Relaxed point defects in B6P (R-3m)

Each is one defect in a periodic cell, named by the atoms that it adds and removes. Nearby atoms may have rearranged, and its site needn't be the most stable one. Unless it was free, the lattice is the bulk crystal's, which may come from another functional.

One interstitial B atom (B97P16, charge +1), loosely relaxed in r2SCAN:
113
Lattice="-5.9799 3.4525 7.8861 -5.9799 -3.4525 -7.8861 0 -6.905 7.8861" pbc="T T T"
P -5.976 -3.461 -6.783
B -6.946 -3.952 -3.392
B -5.107 -3.95 -3.445
B -6.007 -2.339 -3.368
P -5.982 -6.907 -2.826
P -8.968 -1.707 -2.832
P -2.987 -1.729 -2.847
B -6.018 -5.058 -2.381
B -7.387 -2.633 -2.308
B -4.602 -2.629 -2.348
B -4.629 -4.255 -1.789
B -7.388 -4.262 -1.662
B -5.982 -1.833 -1.63
B -5.975 -4.568 -0.635
B -5.061 -2.987 -0.627
B -6.921 -2.93 -0.594
B -3.008 -3.982 0.143
B -2.99 -0.694 0.549
B -6.917 -7.456 0.586
B -5.044 -7.445 0.596
B -5.967 -5.829 0.566
B -3.92 -2.37 0.596
B -2.066 -2.369 0.592
B -9.907 -2.283 0.572
B -8.036 -2.279 0.572
B -8.969 -0.647 0.553
P -8.968 -5.173 1.114
P -5.98 -0.007 1.103
B -5.99 -8.522 1.646
B -7.378 -6.094 1.619
P -2.994 -5.209 1.582
B -8.97 -3.338 1.64
B -4.397 -0.964 1.607
B -1.581 -0.964 1.608
B -10.36 -0.923 1.604
B -7.577 -0.92 1.605
B -4.621 -6.111 1.675
B -2.992 -3.404 1.888
B -2.989 -0.12 2.244
B -7.385 -7.705 2.303
B -4.604 -7.713 2.332
B -5.998 -5.29 2.308
B -10.365 -2.525 2.301
B -7.577 -2.522 2.303
B -8.969 -0.103 2.273
B -4.4 -2.532 2.371
B -1.584 -2.531 2.371
P -6 -3.457 2.841
B -9.919 -1.157 3.325
B -8.015 -1.152 3.325
B -3.915 -1.146 3.35
B -2.06 -1.142 3.348
B -6.01 -7.972 3.371
B -6.94 -6.352 3.36
B -5.083 -6.367 3.387
B -8.971 -2.783 3.364
B -2.99 -2.708 3.485
B -6.853 -0.5 4.439
B -9.902 -5.693 4.525
B -8.043 -5.689 4.526
B -3.94 -5.713 4.53
B -2.045 -5.709 4.53
B -8.969 -4.062 4.539
B -5.014 -0.495 4.494
B -5.947 1.116 4.516
B -2.988 -4.06 4.576
P -5.972 -3.453 5.064
B -5.941 -1.603 5.503
B -7.352 0.824 5.534
B -8.971 -6.769 5.569
B -2.991 -6.791 5.561
B -4.384 -4.373 5.597
B -1.592 -4.371 5.6
B -10.36 -4.346 5.591
B -7.577 -4.344 5.594
B -4.568 0.823 5.579
B -7.33 -0.801 6.091
B -10.366 -5.965 6.247
B -7.578 -5.963 6.25
B -4.386 -5.991 6.249
B -4.574 -0.806 6.227
B -1.597 -5.989 6.251
B -2.989 -3.574 6.289
B -8.969 -3.528 6.288
B -5.974 1.621 6.256
P -8.965 -1.6 6.462
P -5.987 -6.895 6.758
P -2.993 -1.725 6.766
B -5.989 -1.112 7.25
B -8.972 -6.255 7.294
B -2.991 -6.292 7.29
B -3.925 -4.658 7.322
B -2.051 -4.655 7.322
B -9.903 -4.622 7.317
B -8.034 -4.618 7.318
B -6.892 0.468 7.255
B -5.033 0.528 7.291
B -5.993 -2.376 8.45
B -6.922 -3.995 8.48
B -5.047 -3.997 8.471
B -5.971 -5.067 9.532
B -4.581 -2.638 9.505
B -7.341 -2.66 9.556
B -7.361 -4.262 10.215
B -4.577 -4.247 10.189
B -5.963 -1.837 10.193
P -8.974 -5.172 10.7
P -2.992 -5.179 10.674
P -5.966 -0.006 10.727
B -5.017 -2.895 11.245
B -5.953 -4.517 11.256
B -6.876 -2.915 11.27
P -5.977 -3.443 14.647

One interstitial B atom (B97P16, charge -1), loosely relaxed in r2SCAN:
113
Lattice="-5.9799 3.4525 7.8861 -5.9799 -3.4525 -7.8861 0 -6.905 7.8861" pbc="T T T"
P -6.012 -3.453 -6.808
B -6.902 -3.996 -3.399
B -5.02 -3.974 -3.354
B -5.946 -2.352 -3.374
P -8.956 -1.719 -2.862
P -5.969 -6.913 -2.808
B -7.38 -2.646 -2.363
B -5.973 -5.06 -2.319
B -4.594 -2.64 -2.248
P -2.927 -1.763 -2.094
B -7.385 -4.264 -1.684
B -4.606 -4.241 -1.602
B -6.023 -1.83 -1.65
B -6.03 -4.539 -0.593
B -6.992 -2.917 -0.622
B -5.204 -2.907 -0.555
B -2.736 -1.87 -0.131
B -5.069 -7.431 0.548
B -6.936 -7.427 0.565
B -6.007 -5.817 0.566
B -9.888 -2.29 0.567
B -8.063 -2.264 0.565
B -4.244 -2.137 0.627
B -9.001 -0.654 0.562
B -3.262 -0.433 0.627
B -1.545 -2.561 0.676
P -8.97 -5.18 1.098
P -3.005 -5.151 1.08
P -6.063 0.046 1.151
B -3.021 -3.25 1.474
B -1.685 -0.938 1.474
B -5.991 -8.51 1.605
B -7.386 -6.094 1.625
B -4.596 -6.094 1.606
B -8.97 -3.345 1.626
B -10.393 -0.935 1.619
B -7.622 -0.908 1.62
B -4.524 -0.839 1.732
B -7.378 -7.708 2.29
B -4.566 -7.721 2.262
B -5.984 -5.294 2.29
B -1.545 -2.562 2.314
B -10.372 -2.536 2.303
B -7.579 -2.522 2.29
B -4.397 -2.519 2.298
B -9 -0.079 2.277
B -3.005 -0.111 2.299
P -5.988 -3.454 2.803
B -5.969 -7.983 3.333
B -6.919 -6.364 3.343
B -5.041 -6.376 3.333
B -8.97 -2.811 3.343
B -2.983 -2.791 3.33
B -8.044 -1.174 3.342
B -2.064 -1.2 3.33
B -9.899 -1.179 3.352
B -3.917 -1.19 3.365
B -3.927 -5.758 4.511
B -9.911 -5.719 4.509
B -8.039 -5.715 4.513
B -2.06 -5.749 4.532
B -8.972 -4.093 4.51
B -2.981 -4.108 4.488
B -5.016 -0.557 4.5
B -6.902 -0.543 4.502
B -5.971 1.069 4.502
P -5.98 -3.469 5.019
B -4.389 -4.369 5.523
B -5.94 -1.645 5.529
B -4.536 0.787 5.529
B -8.976 -6.787 5.563
B -3.001 -6.785 5.637
B -10.362 -4.375 5.569
B -7.579 -4.368 5.564
B -1.595 -4.381 5.568
B -7.29 0.756 5.604
B -10.374 -5.984 6.235
B -7.59 -5.975 6.244
B -4.418 -5.952 6.235
B -8.975 -3.559 6.235
B -2.991 -3.556 6.202
B -7.302 -0.848 6.248
B -4.514 -0.847 6.168
B -5.907 1.568 6.248
B -1.621 -5.974 6.284
P -2.963 -1.741 6.708
P -6.008 -6.888 6.764
P -8.957 -1.713 6.76
B -5.858 -1.177 7.241
B -4.9 0.482 7.241
B -8.987 -6.264 7.292
B -3.077 -6.122 7.33
B -9.915 -4.633 7.287
B -8.038 -4.62 7.292
B -3.961 -4.569 7.262
B -2.075 -4.592 7.294
B -6.629 0.374 7.315
B -6.924 -3.962 8.448
B -5.061 -3.969 8.452
B -5.951 -2.376 8.453
B -6.015 -5.03 9.506
B -7.377 -2.617 9.505
B -4.578 -2.643 9.513
B -7.422 -4.251 10.164
B -4.596 -4.258 10.177
B -5.98 -1.834 10.19
P -8.983 -5.171 10.696
P -2.994 -5.17 10.688
P -5.965 -0.008 10.751
B -5.996 -4.531 11.228
B -6.919 -2.922 11.238
B -5.041 -2.91 11.23
P -5.984 -3.469 14.642

One interstitial B atom (B97P16, charge -3), loosely relaxed in r2SCAN:
113
Lattice="-5.9799 3.4525 7.8861 -5.9799 -3.4525 -7.8861 0 -6.905 7.8861" pbc="T T T"
P -5.935 -3.45 -6.722
B -6.941 -4.019 -3.39
B -5.055 -4.005 -3.387
B -5.984 -2.39 -3.371
P -5.976 -6.927 -2.883
P -8.977 -1.732 -2.84
B -6.016 -5.108 -2.364
B -7.407 -2.675 -2.34
B -4.647 -2.704 -2.271
P -3.065 -1.728 -2.04
B -7.43 -4.307 -1.713
B -4.639 -4.319 -1.649
B -6.024 -1.901 -1.626
B -6.083 -4.652 -0.653
B -7.015 -2.99 -0.627
B -5.273 -3.117 -0.548
B -3.259 -1.694 -0.13
B -6.902 -7.438 0.563
B -5.047 -7.437 0.564
B -5.995 -5.85 0.565
B -9.88 -2.289 0.557
B -8.047 -2.305 0.563
B -1.837 -2.258 0.599
B -8.94 -0.674 0.554
B -2.783 -0.318 0.639
B -4.338 -2.651 0.692
P -8.966 -5.192 1.089
P -5.929 -0.043 1.093
P -2.988 -5.178 1.161
B -4.284 -1.014 1.388
B -5.961 -8.514 1.618
B -7.375 -6.111 1.618
B -4.583 -6.097 1.628
B -8.968 -3.36 1.623
B -3.015 -3.375 1.628
B -10.324 -0.929 1.603
B -7.545 -0.946 1.617
B -1.489 -0.875 1.728
B -7.371 -7.73 2.284
B -4.552 -7.727 2.282
B -5.978 -5.301 2.301
B -4.424 -2.573 2.33
B -10.361 -2.541 2.28
B -7.569 -2.547 2.304
B -1.598 -2.523 2.287
B -8.944 -0.098 2.266
B -2.961 -0.107 2.298
P -5.986 -3.469 2.838
B -5.973 -7.997 3.348
B -6.916 -6.382 3.342
B -8.971 -2.825 3.341
B -2.99 -2.821 3.343
B -9.894 -1.192 3.334
B -8.041 -1.187 3.346
B -3.918 -1.205 3.323
B -5.043 -6.388 3.356
B -2.067 -1.194 3.359
B -9.898 -5.734 4.508
B -8.034 -5.731 4.507
B -3.925 -5.746 4.527
B -2.061 -5.748 4.503
B -8.962 -4.111 4.508
B -2.985 -4.1 4.49
B -6.95 -0.527 4.526
B -5.059 -0.543 4.471
B -6.02 1.084 4.514
P -5.991 -3.465 5.069
B -1.585 -4.36 5.52
B -4.585 0.799 5.534
B -8.963 -6.805 5.567
B -2.981 -6.764 5.624
B -10.357 -4.384 5.556
B -7.572 -4.388 5.572
B -4.381 -4.376 5.556
B -5.993 -1.614 5.554
B -7.381 0.803 5.636
B -10.358 -5.996 6.238
B -7.562 -6.001 6.239
B -1.571 -5.945 6.238
B -8.963 -3.57 6.235
B -2.984 -3.545 6.189
B -4.584 -0.815 6.194
B -5.956 1.603 6.246
B -4.359 -5.965 6.274
B -7.367 -0.808 6.267
P -5.96 -6.936 6.75
P -8.98 -1.73 6.747
P -3.016 -1.736 6.687
B -2.007 -4.542 7.243
B -8.957 -6.278 7.288
B -2.907 -6.061 7.34
B -9.901 -4.642 7.29
B -8.023 -4.649 7.287
B -3.899 -4.577 7.282
B -5.932 -1.105 7.284
B -6.778 0.5 7.346
B -4.98 0.517 7.266
B -6.888 -4.006 8.433
B -5.952 -2.384 8.447
B -5.022 -3.981 8.45
B -5.959 -5.085 9.49
B -7.364 -2.673 9.483
B -4.571 -2.652 9.511
B -7.389 -4.294 10.142
B -4.577 -4.272 10.183
B -5.978 -1.853 10.171
P -8.96 -5.188 10.68
P -2.978 -5.198 10.681
P -5.986 -0.004 10.666
B -5.991 -4.545 11.22
B -6.914 -2.939 11.215
B -5.037 -2.921 11.227
P -5.969 -3.452 14.641

One interstitial B atom (B97P16, charge -2, atomic moments summing to 0.5 μB), loosely relaxed in r2SCAN:
113
Lattice="-5.9799 3.4525 7.8861 -5.9799 -3.4525 -7.8861 0 -6.905 7.8861" pbc="T T T"
P -5.921 -3.44 -6.733
B -6.943 -4.02 -3.387
B -5.056 -4.006 -3.385
B -5.987 -2.392 -3.373
P -5.975 -6.928 -2.884
P -8.977 -1.733 -2.855
B -6.019 -5.11 -2.365
B -7.412 -2.677 -2.344
B -4.655 -2.706 -2.274
P -3.064 -1.736 -2.068
B -7.437 -4.311 -1.715
B -4.649 -4.319 -1.645
B -6.033 -1.903 -1.628
B -6.094 -4.651 -0.652
B -5.287 -3.115 -0.558
B -7.027 -2.993 -0.63
B -3.289 -1.707 -0.143
B -6.901 -7.439 0.565
B -5.044 -7.434 0.564
B -5.998 -5.849 0.565
B -9.882 -2.288 0.562
B -8.048 -2.305 0.566
B -1.822 -2.224 0.612
B -8.938 -0.672 0.556
B -2.749 -0.359 0.63
B -4.357 -2.631 0.679
P -8.966 -5.193 1.088
P -2.98 -5.176 1.127
P -5.93 -0.034 1.083
B -4.281 -0.998 1.401
B -5.956 -8.508 1.62
B -7.376 -6.112 1.621
B -4.582 -6.095 1.625
B -8.968 -3.36 1.626
B -2.993 -3.345 1.597
B -10.321 -0.927 1.608
B -7.544 -0.947 1.618
B -1.478 -0.867 1.729
B -7.369 -7.729 2.288
B -4.547 -7.724 2.282
B -5.977 -5.303 2.3
B -4.424 -2.58 2.326
B -10.361 -2.54 2.284
B -7.568 -2.547 2.306
B -1.594 -2.525 2.291
B -8.942 -0.097 2.269
B -2.964 -0.114 2.301
P -5.988 -3.472 2.848
B -5.968 -7.998 3.346
B -6.915 -6.38 3.342
B -8.971 -2.824 3.342
B -2.998 -2.817 3.34
B -9.892 -1.191 3.336
B -8.039 -1.187 3.348
B -3.918 -1.205 3.32
B -5.038 -6.386 3.354
B -2.06 -1.192 3.358
B -2.058 -5.751 4.504
B -9.903 -5.733 4.51
B -8.033 -5.73 4.508
B -3.923 -5.748 4.527
B -8.964 -4.107 4.51
B -2.991 -4.103 4.493
B -6.95 -0.528 4.529
B -5.063 -0.544 4.477
B -6.02 1.088 4.516
P -5.988 -3.467 5.069
B -1.585 -4.364 5.52
B -4.586 0.8 5.533
B -8.964 -6.803 5.564
B -2.979 -6.769 5.623
B -10.358 -4.384 5.56
B -7.573 -4.387 5.571
B -4.381 -4.381 5.562
B -5.993 -1.615 5.557
B -7.38 0.804 5.64
B -10.356 -5.995 6.24
B -7.565 -6 6.236
B -1.565 -5.947 6.234
B -8.963 -3.573 6.238
B -2.983 -3.551 6.193
B -4.582 -0.817 6.196
B -5.952 1.606 6.246
B -4.357 -5.971 6.276
B -7.365 -0.807 6.274
P -3.019 -1.742 6.7
P -5.967 -6.935 6.751
P -8.984 -1.727 6.76
B -2.008 -4.551 7.248
B -8.956 -6.28 7.289
B -2.898 -6.081 7.334
B -9.9 -4.643 7.291
B -8.021 -4.649 7.287
B -3.896 -4.588 7.287
B -5.935 -1.104 7.286
B -6.779 0.51 7.341
B -4.978 0.52 7.267
B -6.89 -4.006 8.433
B -5.952 -2.384 8.447
B -5.023 -3.984 8.451
B -5.963 -5.082 9.49
B -7.363 -2.671 9.484
B -4.571 -2.653 9.511
B -7.391 -4.293 10.142
B -4.58 -4.271 10.182
B -5.977 -1.855 10.171
P -8.957 -5.19 10.685
P -2.984 -5.192 10.69
P -5.983 -0.009 10.676
B -5.993 -4.545 11.22
B -6.915 -2.939 11.214
B -5.038 -2.921 11.227
P -5.966 -3.451 14.654

One interstitial P atom (B96P17, charge +1), loosely relaxed in r2SCAN:
113
Lattice="-5.9799 3.4525 7.8861 -5.9799 -3.4525 -7.8861 0 -6.905 7.8861" pbc="T T T"
P -5.891 -3.404 -6.743
B -6.947 -4.012 -3.372
B -5.075 -4.005 -3.382
B -6.004 -2.385 -3.382
P -8.979 -1.71 -2.851
P -5.971 -6.923 -2.844
P -3.016 -1.748 -2.79
B -7.426 -2.667 -2.355
B -6.023 -5.098 -2.35
B -4.647 -2.681 -2.329
B -7.455 -4.304 -1.716
B -4.656 -4.285 -1.639
B -6.041 -1.882 -1.643
B -6.109 -4.632 -0.645
B -5.358 -3.084 -0.552
B -7.069 -2.969 -0.649
P -3.225 -1.903 -0.29
B -6.907 -7.437 0.574
B -5.036 -7.417 0.573
B -6.005 -5.832 0.57
B -9.891 -2.264 0.573
B -8.059 -2.281 0.569
B -8.943 -0.644 0.573
B -4.509 -2.596 0.75
B -1.665 -2.197 0.69
B -2.747 -0.358 0.696
P -8.968 -5.178 1.1
P -2.976 -5.154 1.09
P -5.955 0.002 1.095
B -2.966 -3.268 1.544
B -5.954 -8.486 1.629
B -7.381 -6.098 1.629
B -4.585 -6.062 1.623
B -8.973 -3.344 1.631
B -10.325 -0.914 1.628
B -7.547 -0.936 1.625
B -4.326 -0.924 1.566
B -1.446 -0.834 1.751
B -7.37 -7.71 2.295
B -4.567 -7.686 2.296
B -5.983 -5.284 2.305
B -10.361 -2.527 2.296
B -7.573 -2.536 2.306
B -1.568 -2.519 2.349
B -8.941 -0.106 2.295
B -2.97 -0.093 2.342
B -4.447 -2.556 2.382
P -6.016 -3.466 2.891
B -5.976 -7.984 3.351
B -6.915 -6.362 3.353
B -5.039 -6.357 3.355
B -8.97 -2.812 3.353
B -2.99 -2.78 3.366
B -9.897 -1.183 3.352
B -8.026 -1.181 3.355
B -3.907 -1.198 3.368
B -2.045 -1.179 3.379
B -9.903 -5.718 4.518
B -8.031 -5.714 4.52
B -3.927 -5.728 4.519
B -2.051 -5.725 4.502
B -8.964 -4.092 4.519
B -2.994 -4.098 4.503
B -6.917 -0.539 4.518
B -5.046 -0.545 4.507
B -5.979 1.09 4.501
P -5.99 -3.46 5.102
B -1.587 -4.366 5.537
B -4.568 0.808 5.535
B -8.964 -6.785 5.574
B -2.976 -6.79 5.57
B -10.356 -4.371 5.572
B -7.576 -4.373 5.585
B -4.385 -4.384 5.57
B -5.985 -1.61 5.573
B -7.358 0.814 5.567
B -10.352 -5.976 6.247
B -7.571 -5.981 6.247
B -1.562 -5.967 6.222
B -8.965 -3.561 6.243
B -2.99 -3.563 6.217
B -4.578 -0.808 6.217
B -5.938 1.632 6.218
B -4.367 -5.995 6.257
B -7.368 -0.784 6.258
P -8.988 -1.712 6.747
P -3.024 -1.747 6.731
P -5.982 -6.924 6.751
B -8.96 -6.261 7.302
B -2.916 -6.15 7.295
B -9.898 -4.627 7.3
B -8.028 -4.631 7.299
B -3.912 -4.621 7.29
B -2.014 -4.587 7.264
B -5.952 -1.081 7.29
B -6.759 0.549 7.298
B -4.97 0.552 7.261
B -6.906 -3.986 8.445
B -5.032 -3.979 8.452
B -5.96 -2.361 8.453
B -5.969 -5.057 9.498
B -7.362 -2.637 9.496
B -4.573 -2.639 9.51
B -7.373 -4.256 10.165
B -4.583 -4.249 10.178
B -5.971 -1.839 10.177
P -8.96 -5.171 10.686
P -2.993 -5.15 10.709
P -5.958 -0.011 10.708
B -5.98 -4.532 11.223
B -6.911 -2.914 11.224
B -5.035 -2.905 11.235
P -5.953 -3.437 14.648

One interstitial P atom (B96P17, charge +3), loosely relaxed in r2SCAN:
113
Lattice="-5.9799 3.4525 7.8861 -5.9799 -3.4525 -7.8861 0 -6.905 7.8861" pbc="T T T"
P -5.958 -3.455 -6.777
B -5.046 -4.019 -3.385
B -5.99 -2.374 -3.385
B -6.909 -4.004 -3.344
P -2.986 -1.741 -3.056
P -5.967 -6.925 -2.809
P -8.969 -1.727 -2.81
B -4.58 -2.656 -2.376
B -5.972 -5.082 -2.313
B -7.374 -2.653 -2.316
B -4.574 -4.274 -1.656
B -5.981 -1.838 -1.659
B -7.374 -4.273 -1.631
P -3 -1.73 -0.762
B -5.98 -4.567 -0.591
B -6.926 -2.915 -0.589
B -5.079 -2.945 -0.618
B -6.922 -7.456 0.572
B -5.06 -7.449 0.556
B -5.984 -5.833 0.572
B -9.906 -2.289 0.572
B -8.038 -2.285 0.572
B -8.969 -0.672 0.555
B -4.028 -2.343 0.741
B -1.963 -2.336 0.739
B -2.988 -0.537 0.743
P -8.968 -5.193 1.121
P -2.988 -5.215 1.107
P -5.997 -0.002 1.113
B -5.988 -8.523 1.618
B -7.379 -6.109 1.625
B -4.593 -6.108 1.618
B -8.971 -3.359 1.626
B -10.361 -0.945 1.616
B -7.576 -0.943 1.618
B -2.991 -3.397 1.721
B -4.422 -0.912 1.717
B -1.555 -0.909 1.721
B -7.377 -7.72 2.297
B -4.596 -7.716 2.267
B -5.983 -5.306 2.297
B -10.363 -2.548 2.297
B -7.581 -2.546 2.299
B -8.969 -0.139 2.265
B -4.412 -2.558 2.403
B -1.572 -2.558 2.402
B -2.991 -0.098 2.403
P -6.016 -3.482 2.847
B -5.978 -7.998 3.341
B -5.043 -6.378 3.342
B -9.901 -1.199 3.341
B -8.035 -1.194 3.342
B -6.915 -6.377 3.352
B -8.971 -2.825 3.352
B -2.992 -2.832 3.415
B -3.932 -1.195 3.419
B -2.043 -1.19 3.415
B -9.909 -5.736 4.514
B -8.035 -5.732 4.515
B -3.939 -5.728 4.501
B -2.044 -5.723 4.501
B -8.968 -4.107 4.515
B -2.988 -4.115 4.543
B -6.916 -0.567 4.5
B -5.048 -0.55 4.547
B -5.967 1.076 4.501
P -5.99 -3.471 5.08
B -2.99 -6.808 5.509
B -7.377 0.794 5.512
B -8.971 -6.798 5.574
B -10.358 -4.39 5.571
B -7.579 -4.388 5.574
B -4.391 -4.391 5.569
B -1.585 -4.389 5.574
B -5.987 -1.629 5.576
B -4.583 0.802 5.577
B -10.361 -5.995 6.242
B -7.583 -5.992 6.245
B -4.4 -6.004 6.226
B -1.586 -6.003 6.23
B -8.97 -3.586 6.242
B -7.387 -0.826 6.229
B -5.979 1.613 6.23
B -2.987 -3.58 6.254
B -4.587 -0.817 6.259
P -5.994 -6.909 6.757
P -8.971 -1.751 6.756
P -2.991 -1.738 6.776
B -8.972 -6.279 7.298
B -2.991 -6.23 7.267
B -9.908 -4.65 7.297
B -8.029 -4.646 7.299
B -3.94 -4.646 7.297
B -2.035 -4.64 7.296
B -5.984 -1.112 7.298
B -6.876 0.504 7.269
B -5.03 0.541 7.299
B -6.904 -3.999 8.441
B -5.042 -3.999 8.458
B -5.972 -2.379 8.458
B -5.973 -5.07 9.504
B -7.363 -2.657 9.503
B -4.578 -2.654 9.512
B -7.365 -4.265 10.151
B -4.586 -4.264 10.185
B -5.976 -1.854 10.183
P -8.969 -5.192 10.529
P -2.993 -5.151 10.734
P -5.948 -0.031 10.735
B -5.984 -4.547 11.228
B -6.913 -2.928 11.227
B -5.04 -2.92 11.238
P -5.97 -3.458 14.641

One interstitial P atom (B96P17, charge -1), relaxed in r2SCAN:
113
Lattice="-5.9799 3.4525 7.8861 -5.9799 -3.4525 -7.8861 0 -6.905 7.8861" pbc="T T T"
P -5.972 -3.462 -6.747
B -6.939 -4.02 -3.394
B -5.056 -4.004 -3.377
B -5.985 -2.388 -3.375
P -5.966 -6.925 -2.848
P -8.969 -1.725 -2.841
P -2.993 -1.737 -2.536
B -6.004 -5.097 -2.352
B -7.402 -2.669 -2.35
B -4.634 -2.686 -2.287
B -7.421 -4.297 -1.712
B -4.629 -4.297 -1.636
B -6.021 -1.879 -1.635
B -6.075 -4.624 -0.641
B -5.28 -3.068 -0.555
B -7.024 -2.97 -0.637
P -3.007 -1.729 -0.198
B -5.054 -7.452 0.568
B -6.917 -7.437 0.566
B -5.998 -5.846 0.566
B -9.887 -2.295 0.566
B -8.055 -2.293 0.567
B -8.967 -0.662 0.568
B -4.37 -2.553 0.689
B -1.623 -2.527 0.678
B -2.974 -0.136 0.69
P -8.969 -5.191 1.088
P -2.988 -5.2 1.138
P -5.979 -0.014 1.137
B -5.982 -8.523 1.618
B -7.381 -6.109 1.625
B -4.59 -6.112 1.618
B -8.97 -3.36 1.629
B -2.995 -3.387 1.627
B -10.356 -0.937 1.617
B -7.577 -0.937 1.62
B -4.397 -0.926 1.601
B -1.565 -0.91 1.627
B -7.376 -7.724 2.293
B -4.573 -7.729 2.291
B -5.98 -5.305 2.293
B -4.418 -2.569 2.329
B -1.566 -2.561 2.319
B -10.365 -2.546 2.293
B -7.576 -2.544 2.298
B -8.968 -0.111 2.288
B -2.985 -0.087 2.329
P -6 -3.476 2.831
B -5.977 -8 3.346
B -6.917 -6.376 3.348
B -5.041 -6.378 3.347
B -8.971 -2.826 3.349
B -2.989 -2.815 3.339
B -9.902 -1.195 3.345
B -8.035 -1.192 3.347
B -3.917 -1.203 3.338
B -2.057 -1.201 3.339
B -9.907 -5.736 4.518
B -8.036 -5.731 4.519
B -3.925 -5.727 4.51
B -2.061 -5.724 4.508
B -8.968 -4.109 4.518
B -2.989 -4.084 4.49
B -6.912 -0.553 4.51
B -5.025 -0.563 4.488
B -5.978 1.065 4.51
P -5.992 -3.472 5.046
B -4.39 -4.358 5.535
B -1.589 -4.355 5.532
B -5.96 -1.642 5.536
B -4.559 0.785 5.536
B -8.969 -6.801 5.577
B -2.991 -6.747 5.599
B -10.361 -4.389 5.572
B -7.576 -4.388 5.577
B -7.329 0.766 5.598
B -10.368 -6 6.246
B -7.573 -5.998 6.248
B -1.594 -5.945 6.249
B -8.969 -3.577 6.245
B -2.989 -3.528 6.173
B -7.337 -0.843 6.25
B -4.546 -0.84 6.176
B -5.938 1.579 6.249
B -4.384 -5.95 6.251
P -2.993 -1.738 6.705
P -5.975 -6.919 6.766
P -8.973 -1.735 6.765
B -3.94 -4.536 7.248
B -2.033 -4.529 7.244
B -5.893 -1.167 7.25
B -4.936 0.491 7.25
B -8.971 -6.277 7.298
B -2.982 -5.997 7.331
B -9.907 -4.65 7.297
B -8.03 -4.648 7.298
B -6.686 0.397 7.328
B -6.91 -4.006 8.453
B -5.043 -3.981 8.452
B -5.957 -2.393 8.452
B -5.978 -5.073 9.505
B -7.367 -2.665 9.502
B -4.576 -2.655 9.514
B -7.389 -4.281 10.173
B -4.585 -4.27 10.182
B -5.978 -1.854 10.178
P -8.969 -5.192 10.735
P -2.991 -5.168 10.716
P -5.962 -0.023 10.711
B -5.986 -4.549 11.231
B -6.916 -2.93 11.23
B -5.039 -2.921 11.234
P -5.985 -3.464 14.651

One interstitial P atom (B96P17, charge +2, atomic moments summing to 0.7 μB), loosely relaxed in r2SCAN:
113
Lattice="-5.9799 3.4525 7.8861 -5.9799 -3.4525 -7.8861 0 -6.905 7.8861" pbc="T T T"
P -5.913 -3.417 -6.764
B -6.932 -4.005 -3.366
B -5.064 -4.007 -3.389
B -5.999 -2.378 -3.389
P -5.967 -6.923 -2.841
P -8.977 -1.708 -2.837
P -3.004 -1.738 -2.84
B -7.41 -2.656 -2.353
B -4.625 -2.671 -2.351
B -6.004 -5.093 -2.348
B -7.425 -4.29 -1.686
B -4.623 -4.287 -1.659
B -6.025 -1.857 -1.663
B -6.058 -4.617 -0.631
B -5.271 -3.041 -0.613
B -7.021 -2.938 -0.631
P -3.212 -1.848 -0.347
B -6.908 -7.436 0.571
B -5.04 -7.427 0.57
B -5.993 -5.831 0.573
B -9.891 -2.267 0.569
B -8.053 -2.273 0.571
B -8.951 -0.644 0.569
B -1.692 -2.275 0.706
B -2.815 -0.323 0.717
B -4.472 -2.577 0.778
P -8.967 -5.179 1.109
P -2.98 -5.177 1.089
P -5.973 0.007 1.096
B -5.966 -8.495 1.625
B -7.379 -6.097 1.627
B -4.585 -6.078 1.626
B -8.971 -3.344 1.626
B -2.982 -3.311 1.598
B -10.337 -0.921 1.622
B -7.558 -0.93 1.626
B -4.359 -0.92 1.599
B -1.487 -0.857 1.745
B -7.372 -7.709 2.294
B -4.573 -7.697 2.293
B -5.981 -5.29 2.304
B -10.362 -2.53 2.292
B -7.576 -2.533 2.304
B -8.952 -0.109 2.29
B -4.434 -2.555 2.405
B -1.573 -2.533 2.361
B -2.982 -0.089 2.363
P -6.026 -3.474 2.885
B -5.977 -7.985 3.346
B -9.899 -1.186 3.345
B -6.916 -6.364 3.353
B -5.04 -6.362 3.353
B -8.972 -2.813 3.352
B -2.99 -2.793 3.384
B -8.03 -1.18 3.353
B -3.915 -1.192 3.386
B -2.056 -1.186 3.397
B -9.906 -5.72 4.517
B -8.034 -5.717 4.517
B -3.929 -5.725 4.515
B -2.049 -5.721 4.501
B -8.966 -4.094 4.517
B -2.991 -4.102 4.512
B -6.919 -0.543 4.515
B -5.051 -0.539 4.514
B -5.978 1.091 4.501
P -5.99 -3.46 5.1
B -1.584 -4.365 5.544
B -4.571 0.81 5.543
B -8.967 -6.784 5.575
B -2.98 -6.786 5.559
B -10.356 -4.374 5.573
B -7.578 -4.374 5.58
B -4.385 -4.376 5.564
B -5.981 -1.613 5.569
B -7.361 0.81 5.559
B -10.355 -5.978 6.248
B -7.575 -5.98 6.245
B -4.374 -5.985 6.248
B -1.568 -5.968 6.223
B -8.966 -3.565 6.242
B -2.985 -3.556 6.221
B -7.366 -0.795 6.249
B -4.573 -0.808 6.222
B -5.948 1.627 6.221
P -5.982 -6.91 6.748
P -8.975 -1.721 6.747
P -3.01 -1.738 6.748
B -8.963 -6.261 7.301
B -2.937 -6.142 7.283
B -9.9 -4.63 7.3
B -8.028 -4.632 7.299
B -3.92 -4.612 7.288
B -2.015 -4.586 7.267
B -5.951 -1.093 7.287
B -6.775 0.526 7.287
B -4.979 0.549 7.267
B -6.907 -3.987 8.444
B -5.036 -3.978 8.453
B -5.963 -2.364 8.453
B -5.97 -5.055 9.5
B -7.362 -2.64 9.498
B -4.575 -2.639 9.511
B -7.373 -4.256 10.163
B -4.586 -4.249 10.18
B -5.974 -1.841 10.177
P -8.961 -5.174 10.666
P -2.995 -5.142 10.716
P -5.954 -0.016 10.718
B -5.983 -4.533 11.225
B -6.913 -2.915 11.224
B -5.038 -2.905 11.237
P -5.962 -3.442 14.641
